Relaxed structures: Pnma FeB(110) on P-4m2 InGaAs2(100) [zincblende (110)]

1 cell of FeB(110) on 1 of InGaAs2(100), with [001] along [010]; the film is strained by +1.5% and −4.5% in the plane and +1.6% along its normal. The learned potential PET-MAD placed the film on the substrate, for up to three pairs of terminations. DFT then relaxed up to 6 Å on each side of the interface, with the rest of the substrate held and the rest of the film rigid, and the same atoms of each slab alone.

The interface (12 As, 18 B, 18 Fe, 6 Ga and 6 In atoms), relaxed in r2SCAN+rVV10:
60
Lattice="4.1287 0 0 0 5.929 0 0 0 50.4" pbc="T T F"
As 4.125 1.472 7.218
Ga 2.061 2.571 7.987
In 0.001 0.029 9.453
As 2.063 4.346 9.647
As 0.002 1.565 11.623
Ga 2.066 2.944 11.689
In 0 0 13.724
As 2.064 4.327 13.724
As 0 1.602 15.789
Ga 2.064 2.965 15.789
In 0 0 17.853
As 2.064 4.327 17.853
As 0 1.602 19.918
Ga 2.064 2.965 19.918
In 0 0 21.982
As 2.064 4.327 21.982
As 0 1.602 24.046
Ga 2.064 2.965 24.046
In 0.023 0.011 26.141
As 2.089 4.351 26.09
Ga 2.108 2.989 28.129
As 0.046 1.632 28.212
As 1.999 4.145 30.358
In 0.19 0.714 30.643
Fe 3.997 4.343 31.814
B 1.987 5.087 32.243
B 4.002 2.355 32.374
Fe 1.946 2.985 32.625
Fe 0.962 0.725 33.164
B 3.014 1.341 33.375
B 0.955 4.652 33.614
Fe 2.999 5.29 34.017
Fe 4.005 3.009 34.399
B 1.911 3.627 34.716
B 3.97 1.009 34.907
Fe 1.963 1.651 35.306
Fe 0.954 5.292 35.669
B 3.052 0.011 36.045
B 0.985 3.304 36.218
Fe 3.005 3.958 36.598
Fe 4.017 1.644 36.955
B 1.935 2.306 37.33
B 3.999 5.6 37.517
Fe 1.953 0.333 37.891
Fe 0.971 3.954 38.263
B 3.053 4.616 38.638
B 0.989 1.981 38.824
Fe 3.035 2.643 39.199
Fe 4.017 0.335 39.571
B 1.935 0.997 39.945
B 3.999 4.291 40.132
Fe 1.953 4.953 40.507
Fe 0.971 2.645 40.878
B 3.053 3.307 41.253
B 0.989 0.672 41.44
Fe 3.035 1.334 41.814
Fe 4.017 4.955 42.186
B 1.935 5.617 42.561
B 3.999 2.982 42.747
Fe 1.953 3.644 43.122

The strained slab of Pnma FeB(110) alone (18 B and 18 Fe atoms), relaxed in r2SCAN+rVV10:
36
Lattice="4.1287 0 0 0 5.929 0 0 0 25.6" pbc="T T F"
Fe 3.99 4.407 7.355
B 1.91 5.058 7.565
B 4.078 2.417 7.705
Fe 1.995 3.062 8.122
Fe 0.997 0.769 8.516
B 3.08 1.332 8.591
B 1.005 4.718 9.048
Fe 3.028 5.329 9.381
Fe 4.024 3.055 9.798
B 1.939 3.694 10.142
B 3.982 1.061 10.266
Fe 1.981 1.7 10.653
Fe 0.949 5.359 11.056
B 3.054 0.068 11.418
B 0.996 3.358 11.61
Fe 3.021 4.01 11.984
Fe 4.027 1.697 12.332
B 1.945 2.359 12.707
B 4.009 5.653 12.893
Fe 1.963 0.386 13.268
Fe 0.981 4.007 13.64
B 3.063 4.669 14.014
B 0.999 2.034 14.201
Fe 3.045 2.696 14.576
Fe 4.027 0.388 14.947
B 1.945 1.05 15.322
B 4.009 4.344 15.509
Fe 1.963 5.006 15.883
Fe 0.981 2.698 16.255
B 3.063 3.36 16.63
B 0.999 0.725 16.816
Fe 3.045 1.387 17.191
Fe 4.027 5.008 17.563
B 1.945 5.67 17.937
B 4.009 3.035 18.124
Fe 1.963 3.697 18.499

The interface (12 As, 18 B, 18 Fe, 6 Ga and 6 In atoms), relaxed in r2SCAN+rVV10:
60
Lattice="4.1287 0 0 0 5.929 0 0 0 50.4" pbc="T T F"
As 2.058 4.101 7.557
In 4.123 5.509 8.195
As 0 1.605 9.804
Ga 2.066 2.978 9.757
As 2.065 4.307 11.873
In 0.001 5.923 11.896
As 0 1.602 13.945
Ga 2.064 2.965 13.945
In 0 0 16.009
As 2.064 4.327 16.009
As 0 1.602 18.074
Ga 2.064 2.965 18.074
In 0 0 20.138
As 2.064 4.327 20.138
As 0 1.602 22.202
Ga 2.064 2.965 22.202
In 0 0 24.267
As 2.064 4.327 24.267
As 4.105 1.606 26.343
Ga 2.032 2.936 26.304
As 2.114 4.408 28.277
In 0.093 0.13 28.497
As 2.36 1.352 30.099
Ga 1.67 3.865 30.592
Fe 0.215 0.955 31.537
B 2.265 0.19 31.794
B 0.236 2.94 32.018
Fe 2.374 2.275 32.422
Fe 1.292 4.556 32.819
B 3.39 3.949 33.033
B 1.351 0.609 33.261
Fe 3.373 5.926 33.641
Fe 0.266 2.263 34.066
B 2.292 1.626 34.404
B 0.213 4.267 34.574
Fe 2.336 3.612 34.945
Fe 1.302 5.911 35.309
B 3.398 5.264 35.7
B 1.348 1.963 35.886
Fe 3.373 1.318 36.259
Fe 0.251 3.632 36.61
B 2.297 2.971 36.985
B 0.232 5.605 37.172
Fe 2.315 4.944 37.546
Fe 1.333 1.323 37.918
B 3.415 0.661 38.293
B 1.351 3.295 38.479
Fe 3.397 2.634 38.854
Fe 0.251 4.942 39.226
B 2.297 4.28 39.6
B 0.232 0.986 39.787
Fe 2.315 0.324 40.162
Fe 1.333 2.632 40.533
B 3.415 1.97 40.908
B 1.351 4.605 41.095
Fe 3.397 3.943 41.469
Fe 0.251 0.322 41.841
B 2.297 5.589 42.216
B 0.232 2.295 42.402
Fe 2.315 1.633 42.777

The interface (12 As, 18 B, 18 Fe, 6 Ga and 6 In atoms), relaxed in r2SCAN+rVV10:
60
Lattice="4.1287 0 0 0 5.929 0 0 0 50.4" pbc="T T F"
As 4.125 1.472 7.206
Ga 2.061 2.571 7.975
In 0.001 0.029 9.441
As 2.063 4.346 9.635
As 0.002 1.565 11.611
Ga 2.066 2.944 11.677
In 0 0 13.713
As 2.064 4.327 13.713
As 0 1.602 15.777
Ga 2.064 2.965 15.777
In 0 0 17.841
As 2.064 4.327 17.841
As 0 1.602 19.906
Ga 2.064 2.965 19.906
In 0 0 21.97
As 2.064 4.327 21.97
As 0 1.602 24.034
Ga 2.064 2.965 24.034
As 2.045 4.384 26.054
In 4.108 0.039 26.16
Ga 2.07 3.008 28.068
As 4.125 1.661 28.245
As 2.244 4.319 30.174
In 3.917 1.131 30.814
B 3.606 4.67 31.579
Fe 1.359 5.335 32.069
Fe 2.481 3.036 32.381
B 0.377 3.631 32.635
B 2.423 1.06 32.88
Fe 0.421 1.686 33.304
Fe 3.504 5.334 33.666
B 1.484 0.06 34.002
B 3.545 3.319 34.16
Fe 1.433 3.984 34.531
Fe 2.471 1.694 34.93
B 0.377 2.334 35.294
B 2.413 5.63 35.488
Fe 0.391 0.339 35.846
Fe 3.504 3.977 36.201
B 1.475 4.622 36.594
B 3.551 1.981 36.764
Fe 1.468 2.643 37.139
Fe 2.45 0.334 37.51
B 0.368 0.996 37.885
B 2.432 4.29 38.072
Fe 0.386 4.952 38.446
Fe 3.532 2.644 38.818
B 1.486 3.306 39.193
B 3.551 0.671 39.379
Fe 1.468 1.333 39.754
Fe 2.45 4.954 40.126
B 0.368 5.616 40.5
B 2.432 2.981 40.687
Fe 0.386 3.643 41.062
Fe 3.532 1.335 41.433
B 1.486 1.997 41.808
B 3.551 5.291 41.995
Fe 1.468 0.024 42.369
Fe 2.45 3.645 42.741
B 0.368 4.307 43.116

The strained slab of Pnma FeB(110) alone (18 B and 18 Fe atoms), relaxed in r2SCAN+rVV10:
36
Lattice="4.1287 0 0 0 5.929 0 0 0 25.6" pbc="T T F"
B 3.408 4.78 7.185
Fe 1.411 5.363 7.544
B 0.331 3.672 7.945
Fe 2.408 3.138 7.976
B 2.462 1.126 8.295
Fe 0.4 1.742 8.736
Fe 3.538 5.428 9.161
B 1.496 0.149 9.472
B 3.574 3.398 9.632
Fe 1.429 4.062 10.02
Fe 2.464 1.774 10.413
B 0.378 2.406 10.762
B 2.419 5.711 10.957
Fe 0.399 0.421 11.332
Fe 3.505 4.058 11.686
B 1.48 4.702 12.068
B 3.547 2.062 12.239
Fe 1.465 2.724 12.614
Fe 2.447 0.416 12.986
B 0.364 1.078 13.361
B 2.429 4.372 13.547
Fe 0.383 5.034 13.922
Fe 3.529 2.726 14.294
B 1.483 3.388 14.668
B 3.547 0.753 14.855
Fe 1.465 1.415 15.23
Fe 2.447 5.036 15.601
B 0.364 5.698 15.976
B 2.429 3.063 16.163
Fe 0.383 3.725 16.537
Fe 3.529 1.417 16.909
B 1.483 2.079 17.284
B 3.547 5.373 17.47
Fe 1.465 0.106 17.845
Fe 2.447 3.727 18.216
B 0.364 4.389 18.591
